Relaxed structures from a DFT study of W(C6H6)2 adsorbed on Si-terminated tetragonal WSi2(112)

They can include metastable forms and reference structures, such as a clean host or a free molecule. Learned potentials proposed many of the starting structures, and made any amorphous part.

A slab (C12H12Si80W33), relaxed in rev-vdW-DF2 with the first 64 atoms held:
137
Lattice="12.8777 0 0 -0.055 12.8776 0 0 0 27.5" pbc="T T F"
Si 3.079 3.092 6
Si 9.518 3.092 6
Si 6.285 6.311 6
Si 12.723 6.311 6
Si 3.051 9.531 6
Si 9.49 9.531 6
Si 6.257 12.75 6
Si 12.696 12.75 6
Si 5.51 2.3 6.67
Si 11.949 2.3 6.67
Si 2.277 5.519 6.67
Si 8.715 5.519 6.67
Si 5.482 8.739 6.67
Si 11.921 8.739 6.67
Si 2.249 11.958 6.67
Si 8.688 11.958 6.67
W 1.479 1.485 7.322
W 7.918 1.485 7.322
W 4.685 4.705 7.322
W 11.123 4.705 7.322
W 1.451 7.924 7.322
W 7.89 7.924 7.322
W 4.657 11.144 7.322
W 11.096 11.144 7.322
Si 3.887 0.671 7.973
Si 10.326 0.671 7.973
Si 0.654 3.89 7.973
Si 7.093 3.89 7.973
Si 3.86 7.109 7.973
Si 10.299 7.109 7.973
Si 0.626 10.329 7.973
Si 7.065 10.329 7.973
Si 3.085 3.098 8.643
Si 9.524 3.098 8.643
Si 6.29 6.317 8.643
Si 12.729 6.317 8.643
Si 3.057 9.537 8.643
Si 9.496 9.537 8.643
Si 6.263 12.756 8.643
Si 12.702 12.756 8.643
W 5.493 2.283 9.294
W 11.932 2.283 9.294
W 2.26 5.503 9.294
W 8.699 5.503 9.294
W 5.465 8.722 9.294
W 11.904 8.722 9.294
W 2.232 11.941 9.294
W 8.671 11.941 9.294
Si 1.462 1.469 9.946
Si 7.901 1.469 9.946
Si 4.668 4.688 9.946
Si 11.107 4.688 9.946
Si 1.435 7.907 9.946
Si 7.874 7.907 9.946
Si 4.64 11.127 9.946
Si 11.079 11.127 9.946
Si 3.893 0.676 10.616
Si 10.332 0.676 10.616
Si 0.66 3.896 10.616
Si 7.099 3.896 10.616
Si 3.866 7.115 10.616
Si 10.304 7.115 10.616
Si 0.632 10.335 10.616
Si 7.071 10.335 10.616
W 3.078 3.09 11.263
W 9.515 3.092 11.265
W 6.285 6.31 11.263
W 12.72 6.312 11.263
W 3.052 9.53 11.263
W 9.488 9.53 11.264
W 6.255 12.749 11.264
W 12.697 12.747 11.268
Si 5.506 2.297 11.885
Si 11.94 2.304 11.851
Si 2.278 5.52 11.884
Si 8.711 5.518 11.888
Si 5.478 8.737 11.883
Si 11.919 8.734 11.885
Si 2.246 11.954 11.888
Si 8.683 11.954 11.882
Si 1.472 1.456 12.762
Si 7.89 1.463 12.769
Si 4.659 4.683 12.772
Si 11.104 4.681 12.776
Si 1.426 7.901 12.771
Si 7.875 7.897 12.768
Si 4.642 11.116 12.767
Si 11.069 11.119 12.766
W 3.918 0.702 13.184
W 10.353 0.702 13.175
W 0.69 3.925 13.168
W 7.122 3.923 13.181
W 3.89 7.143 13.181
W 10.33 7.14 13.184
W 0.656 10.36 13.182
W 7.097 10.36 13.183
Si 3.072 3.09 13.876
Si 9.52 3.071 13.879
Si 6.291 6.291 13.874
Si 12.718 6.306 13.876
Si 3.058 9.509 13.875
Si 9.484 9.527 13.878
Si 6.252 12.746 13.879
Si 12.699 12.719 13.879
Si 12.103 2.256 14.321
Si 5.552 2.358 14.406
Si 8.84 5.494 14.413
Si 2.313 5.578 14.409
Si 5.616 8.707 14.399
Si 11.956 8.802 14.407
Si 2.396 11.915 14.411
Si 8.732 12.02 14.399
C 0.9 3.377 17.242
C 11.316 3.566 17.247
H 1.882 3.856 17.229
H 10.414 4.18 17.227
C 12.602 4.179 17.23
H 12.688 5.268 17.212
H 12.305 0.247 17.282
H 1.703 1.341 17.265
C 12.392 1.335 17.277
H 10.227 1.665 17.257
C 0.801 1.956 17.265
C 11.21 2.141 17.266
W 12.494 2.776 19.019
H 10.234 1.635 20.739
H 12.341 0.258 20.751
C 12.4 1.347 20.785
H 1.707 1.396 20.775
C 0.793 1.991 20.801
C 11.207 2.126 20.78
C 0.871 3.414 20.81
C 11.285 3.548 20.787
H 1.843 3.907 20.788
H 10.373 4.145 20.751
C 12.556 4.192 20.801
H 12.615 5.281 20.775

A slab (C12H12Si80W33), relaxed in rev-vdW-DF2 with the first 64 atoms held:
137
Lattice="12.8777 0 0 -0.055 12.8776 0 0 0 27.5" pbc="T T F"
Si 3.079 3.092 6
Si 9.518 3.092 6
Si 6.285 6.311 6
Si 12.723 6.311 6
Si 3.051 9.531 6
Si 9.49 9.531 6
Si 6.257 12.75 6
Si 12.696 12.75 6
Si 5.51 2.3 6.67
Si 11.949 2.3 6.67
Si 2.277 5.519 6.67
Si 8.715 5.519 6.67
Si 5.482 8.739 6.67
Si 11.921 8.739 6.67
Si 2.249 11.958 6.67
Si 8.688 11.958 6.67
W 1.479 1.485 7.322
W 7.918 1.485 7.322
W 4.685 4.705 7.322
W 11.123 4.705 7.322
W 1.451 7.924 7.322
W 7.89 7.924 7.322
W 4.657 11.144 7.322
W 11.096 11.144 7.322
Si 3.887 0.671 7.973
Si 10.326 0.671 7.973
Si 0.654 3.89 7.973
Si 7.093 3.89 7.973
Si 3.86 7.109 7.973
Si 10.299 7.109 7.973
Si 0.626 10.329 7.973
Si 7.065 10.329 7.973
Si 3.085 3.098 8.643
Si 9.524 3.098 8.643
Si 6.29 6.317 8.643
Si 12.729 6.317 8.643
Si 3.057 9.537 8.643
Si 9.496 9.537 8.643
Si 6.263 12.756 8.643
Si 12.702 12.756 8.643
W 5.493 2.283 9.294
W 11.932 2.283 9.294
W 2.26 5.503 9.294
W 8.699 5.503 9.294
W 5.465 8.722 9.294
W 11.904 8.722 9.294
W 2.232 11.941 9.294
W 8.671 11.941 9.294
Si 1.462 1.469 9.946
Si 7.901 1.469 9.946
Si 4.668 4.688 9.946
Si 11.107 4.688 9.946
Si 1.435 7.907 9.946
Si 7.874 7.907 9.946
Si 4.64 11.127 9.946
Si 11.079 11.127 9.946
Si 3.893 0.676 10.616
Si 10.332 0.676 10.616
Si 0.66 3.896 10.616
Si 7.099 3.896 10.616
Si 3.866 7.115 10.616
Si 10.304 7.115 10.616
Si 0.632 10.335 10.616
Si 7.071 10.335 10.616
W 3.08 3.09 11.266
W 9.515 3.092 11.257
W 6.286 6.311 11.265
W 12.725 6.308 11.262
W 3.048 9.532 11.263
W 9.486 9.532 11.261
W 6.254 12.749 11.265
W 12.696 12.75 11.263
Si 5.513 2.295 11.885
Si 11.942 2.299 11.88
Si 2.275 5.514 11.886
Si 8.72 5.514 11.894
Si 5.482 8.729 11.881
Si 11.918 8.738 11.888
Si 2.245 11.953 11.883
Si 8.685 11.954 11.887
Si 1.452 1.47 12.749
Si 4.625 11.134 12.746
Si 7.885 1.46 12.78
Si 4.65 4.68 12.766
Si 11.099 4.691 12.766
Si 1.419 7.901 12.756
Si 7.872 7.917 12.754
Si 11.063 11.122 12.767
W 3.921 0.7 13.187
W 10.359 0.696 13.176
W 0.687 3.919 13.182
W 7.125 3.913 13.184
W 3.893 7.14 13.183
W 10.329 7.142 13.182
W 0.657 10.36 13.186
W 7.098 10.358 13.179
Si 9.497 3.102 13.838
Si 6.253 6.309 13.837
Si 3.046 3.096 13.884
Si 12.693 6.314 13.872
Si 2.994 9.539 13.873
Si 9.464 9.538 13.872
Si 6.23 12.752 13.882
Si 12.665 12.754 13.872
Si 11.939 2.396 14.39
Si 5.456 2.478 14.397
Si 2.229 5.674 14.408
Si 11.878 8.869 14.405
Si 5.335 9.002 14.378
Si 2.177 12.146 14.398
Si 8.644 12.105 14.41
Si 8.61 5.765 14.524
H 10.903 4.776 15.586
H 7.588 8.028 15.663
H 9.22 3.155 16.493
H 6.059 6.196 16.451
C 10.645 4.801 16.645
C 7.616 7.706 16.705
H 11.899 6.54 17.022
C 9.692 3.879 17.16
C 6.747 6.672 17.154
H 9.246 9.061 17.199
C 11.208 5.813 17.453
C 8.564 8.295 17.57
W 8.922 6.015 17.693
C 9.332 3.92 18.527
C 6.786 6.237 18.498
H 6.119 5.45 18.849
C 10.863 5.849 18.834
H 8.607 3.216 18.935
C 8.595 7.878 18.93
C 9.955 4.886 19.369
C 7.698 6.869 19.393
H 11.288 6.614 19.485
H 9.318 8.315 19.619
H 9.672 4.946 20.42
H 7.755 6.535 20.429

A slab (C12H12Si80W33), relaxed in rev-vdW-DF2 with the first 64 atoms held:
137
Lattice="12.8777 0 0 -0.055 12.8776 0 0 0 27.5" pbc="T T F"
Si 3.079 3.092 6
Si 9.518 3.092 6
Si 6.285 6.311 6
Si 12.723 6.311 6
Si 3.051 9.531 6
Si 9.49 9.531 6
Si 6.257 12.75 6
Si 12.696 12.75 6
Si 5.51 2.3 6.67
Si 11.949 2.3 6.67
Si 2.277 5.519 6.67
Si 8.715 5.519 6.67
Si 5.482 8.739 6.67
Si 11.921 8.739 6.67
Si 2.249 11.958 6.67
Si 8.688 11.958 6.67
W 1.479 1.485 7.322
W 7.918 1.485 7.322
W 4.685 4.705 7.322
W 11.123 4.705 7.322
W 1.451 7.924 7.322
W 7.89 7.924 7.322
W 4.657 11.144 7.322
W 11.096 11.144 7.322
Si 3.887 0.671 7.973
Si 10.326 0.671 7.973
Si 0.654 3.89 7.973
Si 7.093 3.89 7.973
Si 3.86 7.109 7.973
Si 10.299 7.109 7.973
Si 0.626 10.329 7.973
Si 7.065 10.329 7.973
Si 3.085 3.098 8.643
Si 9.524 3.098 8.643
Si 6.29 6.317 8.643
Si 12.729 6.317 8.643
Si 3.057 9.537 8.643
Si 9.496 9.537 8.643
Si 6.263 12.756 8.643
Si 12.702 12.756 8.643
W 5.493 2.283 9.294
W 11.932 2.283 9.294
W 2.26 5.503 9.294
W 8.699 5.503 9.294
W 5.465 8.722 9.294
W 11.904 8.722 9.294
W 2.232 11.941 9.294
W 8.671 11.941 9.294
Si 1.462 1.469 9.946
Si 7.901 1.469 9.946
Si 4.668 4.688 9.946
Si 11.107 4.688 9.946
Si 1.435 7.907 9.946
Si 7.874 7.907 9.946
Si 4.64 11.127 9.946
Si 11.079 11.127 9.946
Si 3.893 0.676 10.616
Si 10.332 0.676 10.616
Si 0.66 3.896 10.616
Si 7.099 3.896 10.616
Si 3.866 7.115 10.616
Si 10.304 7.115 10.616
Si 0.632 10.335 10.616
Si 7.071 10.335 10.616
W 3.077 3.09 11.265
W 9.518 3.089 11.269
W 6.281 6.311 11.267
W 12.723 6.308 11.264
W 3.051 9.53 11.264
W 9.488 9.531 11.264
W 6.256 12.749 11.265
W 12.695 12.749 11.264
Si 5.502 2.299 11.882
Si 11.945 2.296 11.889
Si 2.271 5.519 11.886
Si 8.705 5.524 11.852
Si 5.477 8.738 11.888
Si 11.921 8.741 11.884
Si 2.244 11.957 11.883
Si 8.683 11.956 11.885
Si 1.464 1.456 12.765
Si 7.898 1.452 12.759
Si 4.664 4.674 12.765
Si 11.118 4.674 12.756
Si 1.433 7.895 12.77
Si 7.871 7.898 12.77
Si 4.642 11.114 12.764
Si 11.079 11.114 12.764
W 3.917 0.705 13.183
W 10.356 0.704 13.183
W 0.684 3.925 13.184
W 7.12 3.924 13.176
W 3.889 7.144 13.182
W 10.332 7.147 13.168
W 0.656 10.364 13.182
W 7.096 10.363 13.185
Si 9.522 3.048 13.88
Si 3.087 3.061 13.88
Si 6.289 6.277 13.881
Si 12.73 6.286 13.879
Si 3.061 9.498 13.877
Si 9.499 9.499 13.878
Si 6.265 12.719 13.88
Si 12.705 12.717 13.877
Si 8.919 5.437 14.318
Si 5.693 2.235 14.393
Si 12.14 2.223 14.409
Si 2.449 5.459 14.402
Si 5.658 8.672 14.408
Si 12.075 8.688 14.404
Si 2.432 11.887 14.395
Si 8.859 11.899 14.403
H 10.053 3.537 17.235
H 7.589 4.07 17.238
C 9.721 4.578 17.244
H 11.743 5.409 17.227
C 10.675 5.637 17.238
C 10.234 6.991 17.24
C 8.843 7.295 17.246
H 10.968 7.802 17.227
H 8.509 8.335 17.243
C 8.322 4.879 17.252
C 7.884 6.24 17.256
H 6.816 6.467 17.255
W 9.284 5.927 19.009
H 10.022 3.491 20.705
H 7.567 4.041 20.696
H 6.816 6.44 20.744
C 9.696 4.53 20.755
C 8.305 4.842 20.75
H 11.724 5.342 20.76
C 10.66 5.579 20.788
C 7.879 6.202 20.777
C 10.234 6.938 20.815
C 8.844 7.25 20.809
H 10.973 7.741 20.806
H 8.518 8.29 20.797

A slab (C12H12Si80W33), relaxed in rev-vdW-DF2 with the first 64 atoms held:
137
Lattice="12.8777 0 0 -0.055 12.8776 0 0 0 27.5" pbc="T T F"
Si 3.079 3.092 6
Si 9.518 3.092 6
Si 6.285 6.311 6
Si 12.723 6.311 6
Si 3.051 9.531 6
Si 9.49 9.531 6
Si 6.257 12.75 6
Si 12.696 12.75 6
Si 5.51 2.3 6.67
Si 11.949 2.3 6.67
Si 2.277 5.519 6.67
Si 8.715 5.519 6.67
Si 5.482 8.739 6.67
Si 11.921 8.739 6.67
Si 2.249 11.958 6.67
Si 8.688 11.958 6.67
W 1.479 1.485 7.322
W 7.918 1.485 7.322
W 4.685 4.705 7.322
W 11.123 4.705 7.322
W 1.451 7.924 7.322
W 7.89 7.924 7.322
W 4.657 11.144 7.322
W 11.096 11.144 7.322
Si 3.887 0.671 7.973
Si 10.326 0.671 7.973
Si 0.654 3.89 7.973
Si 7.093 3.89 7.973
Si 3.86 7.109 7.973
Si 10.299 7.109 7.973
Si 0.626 10.329 7.973
Si 7.065 10.329 7.973
Si 3.085 3.098 8.643
Si 9.524 3.098 8.643
Si 6.29 6.317 8.643
Si 12.729 6.317 8.643
Si 3.057 9.537 8.643
Si 9.496 9.537 8.643
Si 6.263 12.756 8.643
Si 12.702 12.756 8.643
W 5.493 2.283 9.294
W 11.932 2.283 9.294
W 2.26 5.503 9.294
W 8.699 5.503 9.294
W 5.465 8.722 9.294
W 11.904 8.722 9.294
W 2.232 11.941 9.294
W 8.671 11.941 9.294
Si 1.462 1.469 9.946
Si 7.901 1.469 9.946
Si 4.668 4.688 9.946
Si 11.107 4.688 9.946
Si 1.435 7.907 9.946
Si 7.874 7.907 9.946
Si 4.64 11.127 9.946
Si 11.079 11.127 9.946
Si 3.893 0.676 10.616
Si 10.332 0.676 10.616
Si 0.66 3.896 10.616
Si 7.099 3.896 10.616
Si 3.866 7.115 10.616
Si 10.304 7.115 10.616
Si 0.632 10.335 10.616
Si 7.071 10.335 10.616
W 3.076 3.093 11.265
W 9.52 3.089 11.262
W 6.288 6.311 11.26
W 12.72 6.312 11.266
W 3.051 9.529 11.261
W 9.49 9.529 11.263
W 12.697 12.748 11.263
W 6.253 12.753 11.26
Si 5.506 2.299 11.886
Si 11.944 2.298 11.881
Si 2.277 5.514 11.88
Si 8.711 5.517 11.887
Si 5.474 8.745 11.901
Si 11.919 8.733 11.887
Si 2.249 11.952 11.883
Si 8.684 11.952 11.882
Si 7.889 7.911 12.748
Si 1.465 1.457 12.759
Si 7.89 1.465 12.76
Si 4.651 4.681 12.781
Si 11.109 4.674 12.757
Si 1.421 7.907 12.77
Si 4.642 11.111 12.771
Si 11.068 11.12 12.763
W 3.918 0.701 13.179
W 10.36 0.702 13.183
W 0.684 3.921 13.183
W 7.127 3.92 13.181
W 3.885 7.138 13.172
W 10.327 7.142 13.183
W 0.656 10.359 13.179
W 7.094 10.353 13.188
Si 6.31 6.288 13.82
Si 3.06 3.093 13.884
Si 9.528 3.054 13.872
Si 12.694 6.318 13.879
Si 3.07 9.501 13.869
Si 9.466 9.529 13.88
Si 12.703 12.723 13.873
Si 6.238 12.752 13.864
Si 12.113 2.248 14.396
Si 5.511 2.398 14.408
Si 8.926 5.419 14.406
Si 2.235 5.669 14.384
Si 11.89 8.877 14.41
Si 2.352 11.946 14.395
Si 8.684 12.062 14.383
Si 5.703 8.605 14.553
H 4.917 10.938 15.589
H 4.838 6.16 15.872
H 7.255 10.756 16.405
H 7.257 6.43 16.513
C 5.095 10.727 16.645
C 5.106 6.471 16.885
H 2.978 10.502 17.101
C 6.433 10.646 17.116
C 6.471 6.621 17.248
H 3.02 6.689 17.45
C 3.996 10.478 17.495
W 5.414 8.653 17.733
C 4.057 6.777 17.778
C 6.689 10.393 18.483
C 6.81 7.039 18.556
H 7.852 7.15 18.854
C 4.244 10.222 18.871
H 7.711 10.345 18.86
C 4.391 7.172 19.103
C 5.583 10.224 19.366
C 5.76 7.266 19.494
H 3.415 10.033 19.553
H 3.606 7.409 19.822
H 5.762 10.006 20.419
H 6.005 7.598 20.503
